Relaxed structures from a DFT study of one Hf atom on free-standing pristine monolayer 1H-MoTe2

They can include metastable forms and reference structures, such as a clean host or a free molecule. Learned potentials proposed many of the starting structures, and made any amorphous part.

A slab (HfMo21Te42, net moment 2 μB), relaxed in r2SCAN+rVV10:
64
Lattice="15.928 3.0653 0 -10.6187 12.2614 0 0 0 18" pbc="T T F"
Te 1.817 0.995 6.309
Te 5.321 1.028 6.322
Te 3.528 4.076 6.323
Te 7.065 4.088 6.301
Te 10.599 4.091 6.304
Te 1.764 7.141 6.307
Te 5.296 7.144 6.318
Te -5.31 7.157 6.311
Te -1.784 7.166 6.302
Te 8.834 7.152 6.316
Te 12.357 7.167 6.285
Te -7.074 10.212 6.323
Te -3.541 10.23 6.303
Te 0.001 10.207 6.322
Te 3.542 10.222 6.318
Te 7.071 10.218 6.302
Te -1.752 13.289 6.317
Te 1.782 13.288 6.307
Te 5.317 13.29 6.324
Te -0.034 4.056 6.409
Te 14.172 4.129 6.41
Mo 3.555 2.041 8.131
Mo 7.097 2.058 8.107
Mo 10.642 2.051 8.114
Mo 1.801 5.132 8.128
Mo 5.302 5.092 8.114
Mo 8.823 5.094 8.105
Mo -1.887 5.161 8.117
Mo 12.287 5.181 8.116
Mo -3.536 8.2 8.106
Mo -0.001 8.15 8.114
Mo 3.524 8.174 8.109
Mo 7.065 8.183 8.104
Mo 10.611 8.178 8.106
Mo -8.837 11.228 8.13
Mo -5.298 11.241 8.115
Mo -1.775 11.239 8.106
Mo 1.768 11.246 8.109
Mo 5.321 11.241 8.114
Mo 8.843 11.223 8.104
Mo 3.54 14.261 8.127
Mo 0.146 1.962 8.171
Te -0.038 4.142 9.87
Te 3.545 4.087 9.929
Te 7.072 4.088 9.915
Te 10.578 4.09 9.92
Te 14.095 4.09 9.87
Te -5.311 7.156 9.896
Te -1.793 7.185 9.923
Te 1.774 7.169 9.925
Te 5.302 7.152 9.897
Te 8.83 7.153 9.891
Te 12.337 7.179 9.948
Te -7.053 10.183 9.907
Te -3.535 10.227 9.914
Te -0.002 10.211 9.896
Te 3.54 10.219 9.902
Te 7.079 10.21 9.91
Te -5.264 13.284 9.909
Te -1.754 13.285 9.899
Te 1.762 13.266 9.925
Te 5.315 13.271 9.926
Te 1.906 0.942 10.009
Hf -0.027 2.06 11.715

A slab (HfMo21Te42, net moment 2 μB), relaxed in r2SCAN+rVV10:
64
Lattice="15.928 3.0653 0 -10.6187 12.2614 0 0 0 18" pbc="T T F"
Te 3.511 4.091 6.445
Te 7.064 4.075 6.427
Te 10.612 4.066 6.447
Te 8.859 7.146 6.419
Te -5.306 7.172 6.448
Te 5.303 7.156 6.42
Te 7.106 10.221 6.446
Te -3.528 4.112 6.453
Te -0.014 4.092 6.479
Te 1.754 7.14 6.459
Te -1.77 7.161 6.465
Te -7.074 10.222 6.48
Te -3.538 10.231 6.474
Te 0.011 10.227 6.472
Te 3.52 10.217 6.454
Te -5.31 13.266 6.455
Te -1.75 13.281 6.46
Te 1.805 13.297 6.532
Te 1.718 0.997 6.628
Te 14.16 4.075 6.605
Te 5.305 13.293 6.607
Mo 7.085 2.036 8.238
Mo 5.298 5.12 8.22
Mo 8.831 5.102 8.22
Mo 3.535 8.163 8.234
Mo 7.091 8.156 8.216
Mo 10.613 8.189 8.23
Mo 3.615 2.091 8.258
Mo -1.76 5.137 8.282
Mo 1.751 5.114 8.277
Mo 12.295 5.166 8.256
Mo -7.049 8.179 8.273
Mo -3.539 8.181 8.257
Mo -0.004 8.181 8.26
Mo 5.314 11.131 8.255
Mo -5.307 11.232 8.286
Mo -1.76 11.245 8.263
Mo 1.763 11.235 8.293
Mo -0.006 14.295 8.285
Mo -0.052 2.194 8.375
Mo -8.744 11.129 8.376
Mo 3.488 14.274 8.414
Te 7.063 4.095 10.016
Te 5.32 7.15 10.017
Te 8.846 7.141 10.015
Te 7.123 10.147 10.045
Te 5.358 1.03 10.065
Te 1.901 1.104 10.12
Te 3.566 4.137 10.055
Te 10.543 4.098 10.055
Te -3.578 4.151 10.057
Te 13.972 4.217 10.143
Te -5.294 7.139 10.054
Te -1.775 7.183 10.066
Te 1.776 7.168 10.051
Te -3.519 10.217 10.062
Te -0.013 10.206 10.072
Te 3.522 10.152 10.065
Te 5.334 13.059 10.14
Te 1.69 13.239 10.14
Te -1.79 13.284 10.063
Te -0.006 4.205 10.156
Te -6.98 10.157 10.155
Hf 5.283 15.311 11.581

A slab (HfMo21Te42), relaxed in r2SCAN+rVV10:
64
Lattice="15.928 3.0653 0 -10.6187 12.2614 0 0 0 18" pbc="T T F"
Te 1.767 1.049 6.339
Te 5.314 1.059 6.269
Te -3.54 4.116 6.279
Te -0.01 4.119 6.284
Te 3.541 4.119 6.285
Te 7.078 4.117 6.279
Te 10.619 4.121 6.278
Te 14.149 4.123 6.269
Te -5.313 7.182 6.285
Te -1.776 7.191 6.28
Te 1.765 7.177 6.28
Te 5.31 7.187 6.278
Te 8.844 7.185 6.279
Te 3.543 10.244 6.284
Te 7.078 10.242 6.269
Te -7.085 10.254 6.339
Te -3.538 10.258 6.284
Te 0.006 10.251 6.28
Te -1.776 13.316 6.279
Te 1.767 13.318 6.285
Te 5.313 13.318 6.338
Mo -0.062 2.09 8.09
Mo 3.597 2.088 8.089
Mo 7.07 2.072 8.078
Mo 10.608 2.077 8.072
Mo 1.763 5.137 8.081
Mo 5.313 5.149 8.072
Mo 8.847 5.141 8.07
Mo 12.393 5.136 8.078
Mo -1.776 5.15 8.074
Mo -3.543 8.212 8.081
Mo -0.002 8.207 8.074
Mo 3.533 8.198 8.074
Mo 7.078 8.215 8.078
Mo 10.621 8.199 8.072
Mo 5.326 11.214 8.089
Mo 8.829 11.214 8.089
Mo -8.851 11.271 8.14
Mo -5.27 11.317 8.09
Mo -1.761 11.271 8.074
Mo 1.773 11.27 8.081
Mo 3.498 14.382 8.089
Te 1.768 1.129 9.866
Te 5.334 1.07 9.908
Te -3.543 4.119 9.869
Te -0.018 4.143 9.878
Te 3.552 4.144 9.874
Te 7.082 4.124 9.865
Te 10.61 4.121 9.866
Te 14.13 4.134 9.907
Te -5.297 7.16 9.874
Te -1.772 7.191 9.871
Te 1.763 7.182 9.871
Te 5.308 7.183 9.869
Te 8.849 7.179 9.865
Te -7.017 10.212 9.866
Te 0.003 10.247 9.871
Te 3.526 10.224 9.877
Te 7.078 10.22 9.907
Te -3.513 10.253 9.877
Te -1.771 13.317 9.869
Te 1.74 13.316 9.874
Te 5.243 13.278 9.867
Hf -8.851 11.272 11.731

A slab (HfMo21Te42, net moment 2 μB), relaxed in r2SCAN+rVV10:
64
Lattice="15.928 3.0653 0 -10.6187 12.2614 0 0 0 18" pbc="T T F"
Te 5.587 13.118 6.949
Te -3.519 4.27 7.071
Te -1.922 13.171 7.073
Te 1.807 0.978 7.199
Te 7.082 4.05 7.207
Te 0.025 4.112 7.219
Te 3.545 4.072 7.207
Te 10.611 4.082 7.225
Te 14.2 4.17 7.225
Te 5.349 7.114 7.21
Te 8.896 7.132 7.194
Te -5.292 7.16 7.202
Te -1.721 7.175 7.194
Te 1.811 7.161 7.203
Te 7.147 10.145 7.199
Te -6.995 10.197 7.197
Te -3.519 10.165 7.192
Te 0.016 10.204 7.208
Te 3.617 10.187 7.205
Te 1.73 13.206 7.228
Te -5.323 13.261 7.205
Mo 3.538 2.018 9.001
Mo 7.077 1.991 9.001
Mo 0.114 2.064 9
Mo 12.42 3.047 8.999
Mo 1.794 5.132 9.002
Mo 5.325 5.065 9.002
Mo 8.825 5.115 9
Mo -1.785 5.155 9.001
Mo 12.414 5.551 9
Mo -3.505 8.146 9.002
Mo 7.146 8.119 9.001
Mo -7.049 8.162 9.001
Mo 0.028 8.174 9.002
Mo 3.593 8.158 9.002
Mo 10.659 8.184 9.001
Mo 1.825 11.128 9.001
Mo -8.75 11.194 9.001
Mo -5.249 11.212 9.002
Mo -1.796 11.225 9.001
Mo 5.409 11.172 9.001
Hf 4.058 14.016 8.999
Mo -0.367 14.055 9
Te 1.806 0.977 10.802
Te 7.083 4.05 10.795
Te 0.024 4.111 10.783
Te 3.545 4.072 10.796
Te 10.613 4.082 10.774
Te 14.199 4.169 10.774
Te 5.349 7.114 10.793
Te 8.896 7.131 10.808
Te -5.292 7.16 10.801
Te -1.722 7.174 10.809
Te 1.811 7.161 10.801
Te 7.146 10.146 10.803
Te -6.996 10.197 10.806
Te -3.519 10.165 10.811
Te 0.016 10.205 10.794
Te 3.617 10.187 10.797
Te 1.731 13.207 10.771
Te -5.323 13.261 10.798
Te -3.519 4.268 10.93
Te -1.921 13.172 10.928
Te 5.585 13.119 11.051

A slab (HfMo21Te42, net moment 2 μB), relaxed in r2SCAN+rVV10:
64
Lattice="15.928 3.0653 0 -10.6187 12.2614 0 0 0 18" pbc="T T F"
Te 13.879 3.916 6.949
Te 1.752 7.324 7.073
Te -5.16 13.159 7.073
Te 1.823 0.93 7.226
Te 7.038 4.041 7.193
Te -0.047 4.144 7.229
Te 3.539 4.078 7.226
Te 10.524 4.051 7.197
Te -5.32 7.098 7.202
Te -1.786 7.131 7.208
Te 8.796 7.122 7.209
Te 12.324 7.086 7.204
Te 5.277 7.151 7.206
Te -3.541 10.15 7.192
Te -7.067 10.17 7.217
Te -0.052 10.212 7.19
Te 3.53 10.226 7.204
Te 7.066 10.206 7.205
Te -1.769 13.25 7.2
Te 1.713 13.207 7.196
Te 5.256 13.258 7.199
Hf -0.508 1.722 9.001
Mo 3.91 1.786 9.001
Mo 7.071 1.989 9
Mo 1.737 3.032 9.001
Mo 12.281 5.042 9
Mo -1.894 5.101 9
Mo 5.327 5.111 9
Mo 8.768 5.063 9
Mo 1.736 5.536 9
Mo -3.551 8.136 9
Mo 10.579 8.12 9
Mo 0.004 8.191 9
Mo 3.498 8.187 9
Mo 7.033 8.168 9
Mo -8.885 11.116 9.001
Mo -5.259 11.212 9
Mo -1.809 11.208 9
Mo 1.718 11.187 9
Mo 5.293 11.238 9
Mo 8.86 11.193 9
Mo 3.453 14.229 9
Mo -0.023 14.271 9
Te 1.823 0.93 10.775
Te 7.039 4.041 10.807
Te -0.047 4.144 10.773
Te 3.539 4.078 10.775
Te 10.523 4.05 10.803
Te -5.32 7.098 10.798
Te -1.786 7.131 10.792
Te 8.796 7.122 10.791
Te 12.324 7.086 10.797
Te 5.277 7.151 10.794
Te -3.541 10.15 10.808
Te -7.067 10.17 10.784
Te -0.052 10.213 10.81
Te 3.53 10.226 10.796
Te 7.066 10.206 10.795
Te -1.769 13.249 10.8
Te 1.713 13.207 10.804
Te 5.255 13.259 10.801
Te 1.752 7.324 10.927
Te -5.16 13.159 10.928
Te 13.877 3.915 11.051
